Relaxed structures from a DFT study of these cases:
- bulk tetragonal (P4mm) PbTiO3; stress-free
- bulk CsCl-type RuAl; stress-free
- a shorted capacitor of tetragonal (P4mm) PbTiO3 (001) between Ru-ended RuAl(001) electrodes; 17 cation planes thick, ending in PbO, CsCl-type RuAl strained to fit the film, abrupt single-domain model

They can include metastable forms, forms that only their symmetry keeps from distorting, and reference structures, such as a clean host or a free molecule. Many lattices were held, and may come from another functional. Learned potentials proposed many of the starting structures, and made any amorphous part.

A periodic stack of film and electrode (6 Al, 25 O, 9 Pb, 8 Ru and 8 Ti atoms), relaxed in r2SCAN+rVV10 with its third lattice vector free:
56
Lattice="3.8785 0 0 0 3.8785 0 0 0 48.6458" pbc="T T T"
O 1.939 0 1.541
O 0 1.939 1.541
Ti 1.939 1.939 1.886
O 1.939 1.939 3.649
Pb 0 0 4.153
O 1.939 0 5.736
O 0 1.939 5.736
Ti 1.939 1.939 6.092
O 1.939 1.939 7.853
Pb 0 0 8.356
O 1.939 0 9.942
O 0 1.939 9.942
Ti 1.939 1.939 10.299
O 1.939 1.939 12.06
Pb 0 0 12.559
O 1.939 0 14.144
O 0 1.939 14.144
Ti 1.939 1.939 14.499
O 1.939 1.939 16.261
Pb 0 0 16.764
O 1.939 0 18.35
O 0 1.939 18.35
Ti 1.939 1.939 18.707
O 1.939 1.939 20.468
Pb 0 0 20.966
O 1.939 0 22.551
O 0 1.939 22.551
Ti 1.939 1.939 22.907
O 1.939 1.939 24.669
Pb 0 0 25.168
O 1.939 0 26.752
O 0 1.939 26.752
Ti 1.939 1.939 27.107
O 1.939 1.939 28.87
Pb 0 0 29.37
O 1.939 0 30.954
O 0 1.939 30.954
Ti 1.939 1.939 31.319
O 1.939 1.939 33.1
Pb 0 0 33.57
Ru 1.939 1.939 36.099
Ru 0 0 36.244
Al 1.939 0 37.838
Al 0 1.939 37.838
Ru 0 0 39.5
Ru 1.939 1.939 39.523
Al 1.939 0 41.146
Al 0 1.939 41.146
Ru 0 0 42.801
Ru 1.939 1.939 42.766
Al 1.939 0 44.411
Al 0 1.939 44.411
Ru 0 0 45.891
Ru 1.939 1.939 46.271
O 1.939 1.939 48.133
Pb 0 0 48.62
